Relaxed point defects in OAl2Si34C35 (Pmm2)

Each is one defect in a periodic cell, named by the atoms that it adds and removes. Nearby atoms may have rearranged, and its site needn't be the most stable one. Unless it was free, the lattice is the bulk crystal's, which may come from another functional.

One C vacancy (Al2C34OSi34, charge -4), loosely relaxed in r2SCAN:
71
Lattice="0 0 8.731 9.2519 0 0 0 9.2594 0" pbc="T T T"
C 9.251 3.125 0.002
O 0.002 9.005 0.035
Al 1.525 0.028 1.142
Al 7.735 0.04 1.147
Si 1.535 3.085 1.109
Si 4.624 3.082 1.094
Si 7.715 3.091 1.111
Si 1.544 6.186 1.098
Si 4.626 6.172 1.088
Si 7.701 6.188 1.094
Si 4.625 9.249 1.089
C 1.572 4.663 2.129
C 7.669 4.666 2.125
C 4.634 1.537 2.181
C 4.622 4.636 2.175
C 1.528 7.657 2.23
C 4.623 7.707 2.195
C 7.726 7.664 2.23
C 1.496 1.648 2.251
C 7.772 1.663 2.269
Si 9.238 4.538 3.215
Si 3.059 1.57 3.262
Si 6.207 1.579 3.271
Si 3.075 4.616 3.266
Si 6.17 4.627 3.266
Si 0.002 7.707 3.304
Si 3.064 7.712 3.274
Si 6.187 7.714 3.271
Si 0.024 1.958 3.595
C 0.004 0.005 4.405
C 3.079 0.002 4.361
C 6.173 0.006 4.358
C 3.119 3.095 4.363
C 6.127 3.116 4.369
C 9.247 6.13 4.372
C 3.089 6.166 4.372
C 6.166 6.173 4.37
Si 4.622 0.015 5.445
Si 1.462 2.949 5.367
Si 7.784 2.988 5.384
Si 4.624 3.1 5.444
Si 7.724 0.003 5.457
Si 1.534 6.138 5.452
Si 7.713 6.145 5.459
Si 4.629 6.163 5.455
Si 1.531 9.245 5.459
C 4.625 1.557 6.539
C 1.561 4.604 6.506
C 7.681 4.618 6.526
C 4.625 7.714 6.52
C 1.624 1.463 6.584
C 7.617 1.473 6.586
C 4.625 4.63 6.552
C 1.537 7.698 6.565
C 7.715 7.713 6.564
Si 9.246 2.043 7.209
Si 3.079 4.615 7.618
Si 6.17 4.625 7.627
Si 9.248 4.611 7.573
Si 0.001 7.67 7.631
Si 3.093 7.729 7.641
Si 6.158 7.728 7.64
Si 3.104 1.512 7.658
Si 6.144 1.515 7.661
C 3.087 3.082 8.725
C 6.161 3.083 8.73
C 3.089 6.177 8.717
C 6.158 6.183 8.719
C 9.251 6.165 8.712
C 3.125 9.245 8.718
C 6.13 9.246 8.717

One C vacancy (Al2C34OSi34, charge -2), loosely relaxed in r2SCAN:
71
Lattice="0 0 8.731 9.2519 0 0 0 9.2594 0" pbc="T T T"
C 2.99 3.097 0.015
C 6.259 3.095 0.011
C 3.08 6.177 0.004
C 6.172 6.176 0.002
O 0.005 8.824 0.047
Si 4.626 0.013 1.045
Si 4.626 3.092 1.102
Si 1.539 6.143 1.114
Si 7.713 6.142 1.113
Si 4.627 6.187 1.087
Al 1.523 9.238 1.074
Al 7.734 9.246 1.069
Si 1.338 3.07 1.221
Si 7.923 3.06 1.211
C 4.626 1.54 2.173
C 1.554 4.645 2.227
C 4.628 4.646 2.174
C 7.703 4.642 2.223
C 1.529 7.638 2.224
C 7.723 7.642 2.219
C 4.627 7.735 2.165
C 1.51 1.552 2.257
C 7.738 1.553 2.263
Si 3.07 1.543 3.264
Si 6.181 1.543 3.265
Si 9.251 1.543 3.32
Si 3.094 4.642 3.272
Si 6.163 4.644 3.271
Si 0 4.653 3.3
Si -0.001 7.696 3.28
Si 3.075 7.717 3.262
Si 6.178 7.717 3.26
C 3.106 3.099 4.342
C 6.14 3.102 4.345
C 3.077 0.001 4.378
C 6.17 -0.001 4.376
C 0 3.112 4.384
C 0.001 6.181 4.402
C 3.108 6.185 4.368
C 6.149 6.187 4.368
C 0 9.245 4.389
Si 1.565 3.109 5.427
Si 7.682 3.109 5.423
Si 1.562 6.195 5.443
Si 7.692 6.194 5.444
Si 1.522 0.019 5.477
Si 4.624 0.008 5.465
Si 7.727 0.02 5.474
Si 4.625 3.098 5.455
Si 4.628 6.173 5.467
C 1.55 1.584 6.515
C 4.621 1.575 6.547
C 7.689 1.583 6.501
C 1.594 4.666 6.487
C 7.657 4.663 6.487
C 4.626 7.706 6.542
C 4.624 4.628 6.57
C 1.538 7.72 6.568
C 7.715 7.722 6.568
Si 0.001 4.506 7.48
Si 3.058 1.556 7.638
Si 6.188 1.554 7.633
Si 9.235 2.023 7.583
Si 3.066 4.633 7.644
Si 6.186 4.633 7.643
Si 0.001 7.566 7.625
Si 3.093 7.73 7.646
Si 6.16 7.729 7.645
C 3.113 0.013 8.672
C 6.14 0.013 8.668
C 0.001 6.034 8.711

One C vacancy (Al2C34OSi34, charge -3, atomic moments summing to 0.5 μB), loosely relaxed in r2SCAN:
71
Lattice="0 0 8.731 9.2519 0 0 0 9.2594 0" pbc="T T T"
C 6.163 3.081 -0.001
C 9.249 3.125 0.008
O 0 9.018 0.025
Al 1.532 0.015 1.126
Al 7.726 0.022 1.133
Si 1.538 3.094 1.105
Si 4.625 3.086 1.096
Si 7.711 3.097 1.112
Si 1.548 6.19 1.096
Si 4.626 6.176 1.09
Si 7.699 6.191 1.096
Si 4.626 9.252 1.087
C 1.576 4.664 2.124
C 7.67 4.664 2.127
C 4.632 1.543 2.186
C 1.505 1.638 2.241
C 4.625 4.635 2.182
C 1.529 7.658 2.228
C 4.625 7.711 2.193
C 7.724 7.663 2.229
C 7.761 1.645 2.26
Si 9.249 4.565 3.199
Si 3.062 1.566 3.271
Si 6.2 1.571 3.277
Si 3.071 4.624 3.265
Si 6.178 4.631 3.268
Si 0.001 7.688 3.292
Si 3.067 7.712 3.271
Si 6.185 7.712 3.271
Si 0.023 1.795 3.465
C 0.005 0 4.388
C 3.079 0.002 4.36
C 6.174 0.005 4.358
C 3.075 3.099 4.366
C 6.169 3.108 4.377
C 9.25 6.136 4.377
C 3.088 6.169 4.372
C 6.165 6.172 4.372
Si 4.622 0.012 5.444
Si 1.405 2.989 5.433
Si 4.622 3.1 5.447
Si 7.824 3.02 5.459
Si 1.536 6.146 5.453
Si 4.627 6.166 5.456
Si 7.712 6.151 5.457
Si 1.537 9.243 5.455
Si 7.718 9.253 5.453
C 4.623 1.558 6.532
C 1.554 4.619 6.524
C 7.686 4.634 6.544
C 4.626 7.716 6.519
C 1.612 1.469 6.577
C 7.629 1.475 6.579
C 4.624 4.63 6.552
C 1.536 7.706 6.563
C 7.718 7.715 6.561
Si 9.248 2.009 7.25
Si 3.081 4.621 7.625
Si 6.165 4.63 7.634
Si 9.249 4.631 7.598
Si 0.001 7.672 7.627
Si 3.098 7.73 7.637
Si 6.155 7.728 7.638
Si 3.107 1.517 7.653
Si 6.14 1.518 7.654
C 3.086 3.081 8.725
C -0.001 6.176 8.721
C 3.091 6.182 8.716
C 6.158 6.185 8.719
C 3.127 9.251 8.709
C 6.128 9.253 8.708

One C vacancy (Al2C34OSi34, charge +1, atomic moments summing to 0.4 μB), relaxed in r2SCAN:
71
Lattice="0 0 8.731 9.2519 0 0 0 9.2594 0" pbc="T T T"
C 0.001 3.064 0.006
C 3.08 3.092 0.005
C 6.171 3.08 0.009
C 0.006 6.198 0.001
C 6.185 6.161 0.001
Al 1.574 0.024 1.132
Si 4.608 0.004 1.066
Si 1.547 3.105 1.108
Si 4.626 3.088 1.099
Si 7.708 3.09 1.11
Si 1.566 6.205 1.085
Si 4.637 6.176 1.09
Si 7.718 6.175 1.112
Al 7.65 9.254 1.118
C 1.581 4.662 2.146
C 4.606 1.542 2.181
C 7.704 1.616 2.229
C 4.648 4.634 2.186
C 7.755 4.613 2.208
C 1.523 7.672 2.214
C 4.622 7.72 2.177
C 7.729 7.655 2.219
C 1.488 1.646 2.268
Si 6.149 1.542 3.273
Si 9.196 1.489 3.278
Si 3.07 1.555 3.282
Si 6.19 4.631 3.279
Si 0.089 4.71 3.254
Si 3.102 4.651 3.263
Si 0 7.698 3.269
Si 3.076 7.717 3.268
Si 6.173 7.708 3.268
C 3.078 0.007 4.363
C 3.092 3.106 4.356
C 6.152 3.085 4.359
C 0.01 6.181 4.4
C 3.092 6.178 4.372
C 6.171 6.167 4.372
C 9.241 9.25 4.381
C 6.164 9.257 4.361
Si 1.541 0.01 5.437
Si 1.579 3.157 5.438
Si 4.623 0.003 5.453
Si 7.665 3.004 5.465
Si 4.626 3.101 5.469
Si 7.709 6.147 5.451
Si 1.556 6.185 5.456
Si 4.631 6.171 5.457
Si 7.694 9.237 5.451
C 1.512 1.573 6.514
C 4.617 1.564 6.527
C 7.729 4.593 6.53
C 4.627 7.707 6.528
C 7.687 1.489 6.586
C 1.542 4.65 6.556
C 4.63 4.632 6.555
C 1.542 7.745 6.554
C 7.707 7.706 6.556
Si 3.094 1.562 7.63
Si 9.238 1.608 7.574
Si 0.002 4.627 7.631
Si 6.169 4.612 7.644
Si 3.102 7.738 7.635
Si 6.148 7.713 7.644
Si 9.251 7.651 7.566
Si 6.128 1.53 7.658
Si 3.1 4.638 7.655
O 9.247 0.019 8.595
C 3.101 0.026 8.669
C 3.098 6.193 8.719
C 6.109 9.251 8.683

One C vacancy (Al2C34OSi34, charge -1, atomic moments summing to 0.5 μB), loosely relaxed in r2SCAN:
71
Lattice="0 0 8.731 9.2519 0 0 0 9.2594 0" pbc="T T T"
C 3.025 3.089 0.007
C 6.22 3.092 0.01
C 3.081 6.175 0.004
C 6.168 6.176 0.004
O 9.25 8.88 0.04
Si 4.625 0.006 1.048
Si 4.623 3.089 1.11
Si 1.535 6.138 1.101
Si 7.712 6.143 1.105
Si 4.625 6.188 1.09
Al 1.529 9.216 1.077
Al 7.72 9.221 1.079
Si 1.487 3.026 1.187
Si 7.753 3.059 1.21
C 4.625 1.536 2.176
C 1.53 4.611 2.191
C 4.623 4.642 2.177
C 7.703 4.634 2.216
C 1.528 7.624 2.223
C 7.722 7.631 2.224
C 4.627 7.735 2.172
C 1.515 1.543 2.252
C 7.731 1.552 2.251
Si 3.078 1.535 3.276
Si 6.173 1.538 3.277
Si 9.249 1.546 3.315
Si 3.086 4.633 3.267
Si 6.156 4.641 3.281
Si 9.248 4.64 3.298
Si 3.073 7.712 3.261
Si 6.179 7.718 3.266
Si 9.251 7.693 3.282
C 3.107 3.095 4.342
C 6.179 0.004 4.388
C 0 3.106 4.39
C 6.149 3.095 4.353
C -0.001 6.174 4.396
C 3.1 6.178 4.357
C 6.147 6.187 4.366
C -0.001 9.253 4.389
C 3.079 9.257 4.38
Si 1.572 3.119 5.427
Si 7.687 3.118 5.438
Si 1.561 6.199 5.438
Si 7.689 6.201 5.441
Si 1.523 0.022 5.481
Si 4.628 0.002 5.465
Si 7.736 0.028 5.493
Si 4.627 3.093 5.455
Si 4.622 6.169 5.462
C 1.567 1.596 6.529
C 4.63 1.567 6.541
C 1.601 4.676 6.487
C 7.649 4.675 6.492
C 4.624 7.7 6.538
C 7.71 1.601 6.559
C 4.624 4.624 6.564
C 1.534 7.726 6.568
C 7.717 7.728 6.57
Si 0.001 4.538 7.461
Si 3.084 1.544 7.634
Si 6.175 1.547 7.64
Si 0.032 2.122 7.562
Si 3.075 4.641 7.64
Si 6.174 4.641 7.642
Si -0.001 7.593 7.628
Si 3.093 7.726 7.642
Si 6.156 7.726 7.642
C 3.115 0.007 8.672
C 6.136 0.008 8.671
C 9.25 6.045 8.708

One Al vacancy (AlC35OSi34, charge -3), relaxed in r2SCAN:
71
Lattice="0 0 8.731 9.2519 0 0 0 9.2594 0" pbc="T T T"
C 9.25 3.048 0.003
C 3.083 3.08 0.002
C 6.165 3.082 0.013
C 3.083 6.182 0.002
C 6.166 6.179 0.012
C 9.249 6.214 0.004
Si 4.575 0.001 1.042
Al 7.751 0.001 1.094
Si 1.551 3.026 1.14
Si 4.612 3.073 1.099
Si 7.711 3.073 1.112
Si 1.551 6.236 1.14
Si 4.612 6.19 1.099
Si 7.712 6.189 1.113
C 4.623 1.54 2.186
C 7.731 1.601 2.224
C 1.54 4.632 2.152
C 4.625 4.632 2.186
C 7.719 4.631 2.171
C 4.624 7.721 2.188
C 7.732 7.661 2.224
C 1.525 1.645 2.269
C 1.528 7.616 2.268
Si 3.028 1.536 3.238
Si 3.029 7.726 3.238
Si 6.176 1.549 3.257
Si 0.044 1.558 3.256
Si 0.016 4.632 3.279
Si 3.064 4.632 3.274
Si 6.175 4.632 3.267
Si 0.046 7.707 3.255
Si 6.176 7.714 3.258
C 3.083 0.002 4.368
C 6.169 0.002 4.358
C 9.249 0.003 4.37
C 3.096 3.096 4.383
C 6.168 3.099 4.367
C 9.24 3.106 4.404
C 3.095 6.167 4.384
C 6.169 6.163 4.367
C 9.242 6.158 4.406
Si 1.542 0.001 5.438
Si 7.714 0.001 5.435
Si 4.617 0.002 5.452
Si 1.544 3.091 5.462
Si 4.625 3.097 5.458
Si 7.706 3.101 5.461
Si 1.545 6.172 5.463
Si 4.624 6.165 5.459
Si 7.707 6.162 5.462
C 7.702 1.545 6.543
C 4.629 1.57 6.518
C 4.629 7.694 6.52
C 7.702 7.717 6.544
C 1.537 1.532 6.554
C 1.548 4.631 6.571
C 4.632 4.631 6.568
C 7.696 4.631 6.577
C 1.538 7.73 6.556
Si 6.145 1.528 7.641
Si 0.001 1.552 7.595
Si 0.001 7.711 7.596
Si 6.146 7.734 7.643
Si 3.091 1.495 7.676
Si 0.002 4.631 7.654
Si 3.087 4.632 7.67
Si 6.16 4.63 7.665
Si 3.091 7.768 7.676
O 9.098 0.002 8.443
C 3.174 0.003 8.641
C 6.148 0 8.695

One Al vacancy (AlC35OSi34, charge -2, atomic moments summing to 0.5 μB), loosely relaxed in r2SCAN:
71
Lattice="0 0 8.731 9.2519 0 0 0 9.2594 0" pbc="T T T"
C 9.249 3.049 0.001
C 3.084 3.082 0
C 6.165 3.082 0.007
C 6.166 6.18 0.008
C 9.25 6.216 0.001
Si 4.586 0.001 1.05
Al 7.735 0.003 1.086
Si 1.551 3.039 1.112
Si 4.617 3.074 1.097
Si 7.707 3.076 1.109
Si 1.553 6.219 1.109
Si 4.618 6.187 1.097
Si 7.709 6.186 1.109
C 4.628 1.54 2.185
C 7.732 1.6 2.219
C 1.536 4.632 2.166
C 4.623 4.63 2.183
C 7.718 4.631 2.171
C 4.631 7.722 2.185
C 7.735 7.663 2.217
C 1.534 1.671 2.285
C 1.538 7.587 2.288
Si 3.06 1.539 3.254
Si 6.179 1.549 3.259
Si 0.021 1.558 3.27
Si 0.007 4.631 3.281
Si 3.072 4.63 3.275
Si 6.173 4.631 3.266
Si 0.019 7.709 3.272
Si 3.067 7.725 3.257
Si 6.181 7.715 3.26
C 3.085 0.002 4.369
C 6.168 0.002 4.357
C 9.25 0.004 4.371
C 3.092 3.096 4.383
C 6.168 3.097 4.365
C 9.246 3.107 4.403
C 3.092 6.165 4.382
C 6.17 6.166 4.363
C 9.247 6.158 4.4
Si 1.544 0.002 5.444
Si 7.707 0.003 5.438
Si 4.622 0.002 5.457
Si 1.544 3.093 5.466
Si 4.628 3.097 5.459
Si 7.703 3.1 5.461
Si 1.545 6.17 5.465
Si 4.628 6.165 5.457
Si 7.704 6.164 5.46
C 7.7 1.545 6.543
C 4.621 1.567 6.523
C 4.623 7.694 6.521
C 7.7 7.719 6.542
C 1.536 1.532 6.558
C 1.549 4.631 6.571
C 4.632 4.631 6.564
C 7.7 4.632 6.573
C 1.537 7.731 6.556
Si 6.142 1.528 7.64
Si 9.246 1.551 7.593
Si 0.001 4.632 7.648
Si 6.143 7.733 7.64
Si 9.247 7.713 7.592
Si 3.086 1.501 7.675
Si 3.092 4.63 7.662
Si 6.161 4.631 7.662
Si 3.087 7.759 7.673
O 9.098 0.002 8.45
C 6.139 0 8.689
C 3.086 6.179 8.73
C 3.163 9.258 8.661

One Si vacancy (Al2C35OSi33, charge -4), relaxed in r2SCAN:
71
Lattice="0 0 8.731 9.2519 0 0 0 9.2594 0" pbc="T T T"
C 3.081 3.084 0.008
C 6.172 3.084 0.009
O 0 8.976 0.048
C 0 3.191 0.107
Si 4.627 0.007 1.046
Al 1.526 0.01 1.064
Al 7.727 0.011 1.064
Si 1.493 3.09 1.082
Si 4.627 3.083 1.079
Si 7.759 3.091 1.083
Si 1.535 6.171 1.113
Si 4.627 6.176 1.083
Si 7.718 6.171 1.113
C 4.625 1.541 2.174
C 1.521 1.601 2.216
C 7.73 1.602 2.218
C 1.56 4.644 2.205
C 4.627 4.643 2.177
C 7.694 4.644 2.206
C 1.533 7.658 2.226
C 4.627 7.709 2.165
C 7.72 7.658 2.225
Si 0 1.569 3.29
Si 3.063 1.552 3.266
Si 6.187 1.552 3.266
Si 0.001 4.623 3.29
Si 3.085 4.635 3.278
Si 6.169 4.636 3.279
Si 0.001 7.709 3.291
Si 3.075 7.712 3.265
Si 6.178 7.712 3.264
C 3.087 9.242 4.34
C 6.164 9.241 4.34
C 0.001 0.002 4.366
C 0 3.102 4.393
C 3.093 3.11 4.353
C 6.158 3.111 4.353
C 0.002 6.167 4.401
C 3.093 6.175 4.386
C 6.161 6.175 4.385
Si 4.626 0.019 5.444
Si 1.537 0.061 5.481
Si 7.716 0.063 5.481
Si 1.539 3.035 5.501
Si 7.712 3.036 5.499
Si 4.626 3.08 5.452
Si 1.541 6.163 5.483
Si 4.627 6.168 5.468
Si 7.713 6.163 5.483
C 1.651 1.536 6.473
C 7.603 1.54 6.468
C 4.626 1.558 6.546
C 4.626 7.707 6.531
C 1.545 4.623 6.563
C 4.626 4.629 6.561
C 7.709 4.625 6.563
C 1.537 7.73 6.561
C 7.717 7.732 6.562
Si 3.046 1.541 7.59
Si 6.208 1.543 7.589
Si 0.001 7.696 7.638
Si 3.091 7.735 7.638
Si 6.161 7.736 7.638
Si 0 4.561 7.687
Si 3.075 4.614 7.651
Si 6.179 4.614 7.651
C 3.123 0.004 8.675
C 6.132 0.005 8.673
C 0.001 6.187 8.723
C 3.083 6.176 8.728
C 6.17 6.175 8.727

One Si vacancy (Al2C35OSi33, charge -3, atomic moments summing to 0.5 μB), relaxed in r2SCAN:
71
Lattice="0 0 8.731 9.2519 0 0 0 9.2594 0" pbc="T T T"
C 3.08 3.085 0.011
C 6.172 3.086 0.012
C 3.083 6.176 0.001
C 6.171 6.176 0.001
O -0.001 8.982 0.041
C 9.251 3.172 0.086
Al 1.523 0.004 1.072
Si 4.626 0.005 1.055
Al 7.729 0.005 1.073
Si 1.491 3.089 1.082
Si 4.626 3.087 1.084
Si 7.761 3.09 1.084
Si 1.536 6.169 1.115
Si 4.627 6.176 1.085
Si 7.718 6.169 1.115
C 4.626 1.543 2.175
C 1.522 1.601 2.217
C 7.729 1.601 2.217
C 1.558 4.64 2.204
C 4.628 4.642 2.18
C 7.696 4.64 2.205
C 1.534 7.656 2.228
C 4.627 7.712 2.17
C 7.72 7.656 2.228
Si 0 1.569 3.282
Si 3.066 1.553 3.263
Si 6.186 1.553 3.262
Si 0.001 4.631 3.284
Si 3.084 4.641 3.277
Si 6.17 4.641 3.278
Si 0.001 7.7 3.287
Si 3.075 7.707 3.266
Si 6.179 7.707 3.265
C 3.09 9.246 4.343
C 6.164 9.248 4.344
C 0.001 0 4.362
C 0.001 3.104 4.389
C 3.095 3.109 4.354
C 6.158 3.107 4.356
C 0.001 6.166 4.404
C 3.093 6.175 4.389
C 6.162 6.175 4.389
Si 4.626 0.009 5.444
Si 4.626 3.09 5.45
Si 1.538 0.027 5.461
Si 7.718 0.025 5.46
Si 1.54 3.072 5.48
Si 7.714 3.075 5.478
Si 1.541 6.165 5.482
Si 4.627 6.169 5.47
Si 7.713 6.165 5.482
C 1.676 1.541 6.444
C 7.574 1.541 6.443
C 4.627 1.559 6.533
C 4.626 7.709 6.535
C 1.544 4.628 6.565
C 4.627 4.629 6.563
C 7.709 4.629 6.566
C 1.534 7.731 6.566
C 7.718 7.731 6.567
Si 3.058 1.544 7.622
Si 6.193 1.543 7.627
Si 0.001 7.688 7.646
Si 3.092 7.732 7.642
Si 6.16 7.732 7.642
Si 0.001 4.566 7.689
Si 3.077 4.619 7.653
Si 6.176 4.619 7.654
C 3.12 0.004 8.678
C 6.133 0.003 8.679
C 0.001 6.182 8.729

One interstitial O atom (Al2C35O2Si34, charge -2), loosely relaxed in r2SCAN:
73
Lattice="0 0 8.731 9.2519 0 0 0 9.2594 0" pbc="T T T"
C 3.116 3.089 0.014
C 6.177 3.089 0.019
C 0.027 6.176 0.02
C 3.111 6.166 0.02
C 6.196 6.179 0.019
O 9.077 8.816 0.037
O 1.135 1.351 0.058
Al 1.591 0.025 1.115
Si 1.512 2.958 1.059
Si 4.638 3.081 1.103
Si 7.719 3.114 1.105
Si 1.567 6.157 1.127
Si 4.653 6.179 1.109
Si 7.734 6.175 1.13
Si 4.669 9.249 1.075
Al 7.701 9.207 1.13
C 4.67 1.538 2.202
C 7.786 1.601 2.21
C 1.562 4.598 2.177
C 4.656 4.633 2.193
C 7.727 4.636 2.205
C 1.551 7.651 2.238
C 4.657 7.716 2.204
C 7.729 7.631 2.275
C 1.6 1.606 2.383
Si 6.232 1.547 3.273
Si 0.049 1.569 3.318
Si 3.131 1.564 3.329
Si 0.033 4.632 3.279
Si 3.102 4.637 3.265
Si 6.195 4.628 3.291
Si 0.024 7.696 3.298
Si 3.096 7.717 3.281
Si 6.197 7.701 3.3
C 6.214 0.002 4.386
C 0.022 3.124 4.405
C 3.168 3.137 4.381
C 6.209 3.085 4.391
C 0.023 6.164 4.404
C 3.109 6.176 4.382
C 6.172 6.159 4.385
C 0.021 9.254 4.386
C 3.131 9.251 4.391
Si 1.568 0.025 5.448
Si 1.606 3.144 5.414
Si 4.663 0.001 5.477
Si 4.669 3.095 5.486
Si 7.749 3.108 5.481
Si 1.568 6.191 5.473
Si 4.644 6.16 5.469
Si 7.716 6.168 5.453
Si 7.757 9.258 5.481
C 1.612 1.61 6.422
C 4.654 7.69 6.537
C 7.781 1.536 6.604
C 4.664 1.554 6.552
C 4.653 4.634 6.577
C 1.573 4.659 6.564
C 7.713 4.656 6.555
C 1.551 7.749 6.585
C 7.724 7.701 6.552
Si 0.139 1.822 7.572
Si 0.002 4.711 7.637
Si 9.241 7.628 7.635
Si 3.079 1.52 7.668
Si 6.192 1.535 7.665
Si 3.109 4.622 7.672
Si 6.187 4.635 7.666
Si 3.131 7.717 7.663
Si 6.176 7.723 7.65
C 9.174 3.29 8.717
C 3.219 9.207 8.697
C 6.16 9.256 8.691

One interstitial O atom (Al2C35O2Si34, charge -1, atomic moments summing to 0.6 μB), loosely relaxed in r2SCAN:
73
Lattice="0 0 8.731 9.2519 0 0 0 9.2594 0" pbc="T T T"
C 3.109 3.089 0.012
C 6.177 3.09 0.017
C 0.032 6.169 0.011
C 3.114 6.171 0.015
C 6.196 6.177 0.017
O 9.1 8.765 0.033
O 1.039 1.345 0.227
Al 1.543 9.125 0.97
Si 1.51 3.029 1.059
Si 4.639 3.085 1.102
Si 7.722 3.121 1.101
Si 1.568 6.162 1.113
Si 4.656 6.181 1.109
Si 7.736 6.174 1.126
Si 4.669 9.245 1.074
Al 7.703 9.203 1.123
C 4.679 1.536 2.194
C 7.787 1.601 2.198
C 1.567 4.624 2.181
C 4.657 4.631 2.19
C 7.728 4.635 2.204
C 1.548 7.67 2.249
C 4.655 7.72 2.203
C 7.729 7.633 2.272
C 1.599 1.756 2.437
Si 3.178 1.548 3.33
Si 6.239 1.543 3.272
Si 0.008 1.569 3.332
Si 0.03 4.639 3.278
Si 3.108 4.643 3.264
Si 6.196 4.627 3.289
Si 0.013 7.699 3.304
Si 3.103 7.721 3.284
Si 6.199 7.701 3.3
C 0.023 0.001 4.389
C 6.217 0.005 4.388
C 0.027 3.125 4.41
C 3.155 3.129 4.379
C 6.214 3.081 4.388
C 0.022 6.164 4.4
C 3.111 6.177 4.376
C 6.168 6.158 4.379
C 3.128 9.256 4.394
Si 1.602 3.133 5.433
Si 7.709 6.167 5.441
Si 1.566 0.023 5.463
Si 7.758 0.001 5.489
Si 4.678 3.094 5.481
Si 7.749 3.101 5.493
Si 1.57 6.185 5.461
Si 4.645 6.159 5.464
Si 4.671 9.258 5.477
C 1.611 1.599 6.484
C 4.678 1.556 6.548
C 7.71 4.658 6.546
C 4.658 7.689 6.532
C 7.719 7.697 6.543
C 7.794 1.533 6.622
C 4.649 4.632 6.572
C 1.573 4.658 6.556
C 1.553 7.738 6.575
Si 0.141 1.816 7.627
Si 0 4.717 7.618
Si 9.236 7.595 7.6
Si 3.138 7.71 7.643
Si 6.178 7.72 7.649
Si 3.123 1.53 7.654
Si 6.202 1.536 7.669
Si 3.108 4.626 7.664
Si 6.188 4.636 7.662
C 9.186 3.312 8.712
C 3.209 9.218 8.68
C 6.158 9.254 8.688

One interstitial C atom (Al2C36OSi34, charge +4), loosely relaxed in r2SCAN:
73
Lattice="0 0 8.731 9.2519 0 0 0 9.2594 0" pbc="T T T"
C 0.001 3.088 0.028
C 3.07 3.144 0.038
C 6.182 3.143 0.038
C 0 6.207 0.028
C 3.088 6.195 0.024
C 6.165 6.194 0.024
Al 1.59 0.032 1.125
Al 7.665 0.03 1.127
Si 1.531 3.128 1.143
Si 4.626 3.104 1.122
Si 7.721 3.127 1.143
Si 1.546 6.184 1.122
Si 4.627 6.168 1.114
Si 7.707 6.183 1.121
Si 4.627 9.246 1.336
C 1.548 1.621 2.213
C 4.627 1.571 2.241
C 7.703 1.62 2.212
C 4.627 4.632 2.207
C 1.537 4.652 2.201
C 7.716 4.652 2.2
C 1.546 7.689 2.196
C 4.625 7.684 2.247
C 7.706 7.687 2.196
Si 0.001 1.573 3.28
Si 3.063 1.563 3.309
Si 6.189 1.563 3.309
Si 3.074 4.636 3.282
Si 6.18 4.636 3.282
Si 0.001 4.661 3.287
Si 0.001 7.731 3.272
Si 3.053 7.692 3.301
Si 6.199 7.692 3.3
C 0 0.019 4.366
C 3.074 0.006 4.385
C 6.179 0.005 4.384
C 0.001 3.119 4.375
C 3.085 3.08 4.418
C 6.169 3.08 4.418
C 0 6.201 4.387
C 3.074 6.159 4.384
C 6.179 6.159 4.382
Si 1.527 0.009 5.448
Si 7.726 0.008 5.447
Si 4.626 3.172 5.433
Si 4.627 6.111 5.42
Si 4.627 9.141 5.389
Si 1.519 3.139 5.456
Si 7.735 3.139 5.456
Si 1.534 6.168 5.458
Si 7.72 6.168 5.458
C 1.502 1.56 6.547
C 7.749 1.56 6.547
C 4.626 7.627 6.496
C 4.627 4.606 6.589
C 1.539 4.65 6.574
C 7.714 4.651 6.574
C 1.54 7.752 6.577
C 7.713 7.75 6.577
C 4.624 1.383 6.755
Si 0 1.649 7.601
Si 2.93 1.728 7.644
Si 6.321 1.727 7.645
Si 0 7.646 7.595
Si 3.105 7.613 7.573
Si 6.149 7.613 7.573
Si 0.001 4.653 7.654
Si 3.073 4.663 7.657
Si 6.18 4.662 7.657
C 4.624 0.475 7.946
O -0.001 0.032 8.608
C 3.355 0.076 8.586
C 5.893 0.068 8.578

One interstitial C atom (Al2C36OSi34, charge -2), loosely relaxed in r2SCAN:
73
Lattice="0 0 8.731 9.2519 0 0 0 9.2594 0" pbc="T T T"
O 0.199 0.003 0.934
Si 4.617 0 1.045
Al 7.651 0.001 1.092
Si 1.552 3.068 1.107
Si 4.627 3.076 1.072
Si 7.709 3.066 1.097
Si 1.552 6.192 1.107
Si 4.627 6.184 1.072
Si 7.71 6.193 1.096
Al 1.824 0 1.358
C 4.621 4.63 2.148
C 4.624 1.545 2.174
C 7.696 1.626 2.237
C 1.539 4.63 2.158
C 7.713 4.63 2.152
C 7.696 7.634 2.236
C 4.624 7.714 2.174
C 1.609 1.678 2.317
C 1.61 7.581 2.317
Si 6.162 4.63 3.239
Si 0.006 1.572 3.265
Si 3.116 1.593 3.32
Si 6.174 1.563 3.26
Si 3.088 4.631 3.256
Si 9.251 4.63 3.255
Si 0.006 7.69 3.265
Si 3.116 7.667 3.32
Si 6.174 7.697 3.26
C 0.001 0.001 4.341
C 6.152 0 4.338
C 6.141 3.114 4.348
C 6.142 6.145 4.35
C 3.098 0 4.366
C 3.118 3.13 4.389
C 9.251 3.114 4.373
C 3.118 6.13 4.389
C 9.25 6.147 4.373
Si 1.539 0 5.433
Si 4.628 0 5.45
Si 7.696 0.001 5.407
Si 1.553 3.108 5.44
Si 7.687 3.112 5.417
Si 7.687 6.148 5.418
Si 1.552 6.151 5.44
Si 4.635 3.112 5.467
Si 4.635 6.148 5.467
C 1.548 1.57 6.497
C 4.613 1.562 6.518
C 7.657 1.575 6.455
C 7.705 4.629 6.548
C 1.547 7.69 6.498
C 4.613 7.698 6.518
C 7.659 7.685 6.455
C 1.548 4.629 6.556
C 4.637 4.63 6.577
Si 9.201 1.585 7.514
Si 9.202 7.676 7.514
Si 3.07 1.536 7.619
Si 6.149 1.527 7.616
Si 0.004 4.63 7.646
Si 3.086 4.63 7.647
Si 3.07 7.723 7.62
Si 6.149 7.733 7.617
Si 6.175 4.63 7.651
C 8.971 0 8.326
C 3.103 0 8.663
C 6.058 0 8.664
C 0.004 3.063 8.719
C 3.081 3.079 8.721
C 6.173 3.076 8.719
C 0.004 6.197 8.719
C 3.081 6.18 8.721
C 6.173 6.183 8.719
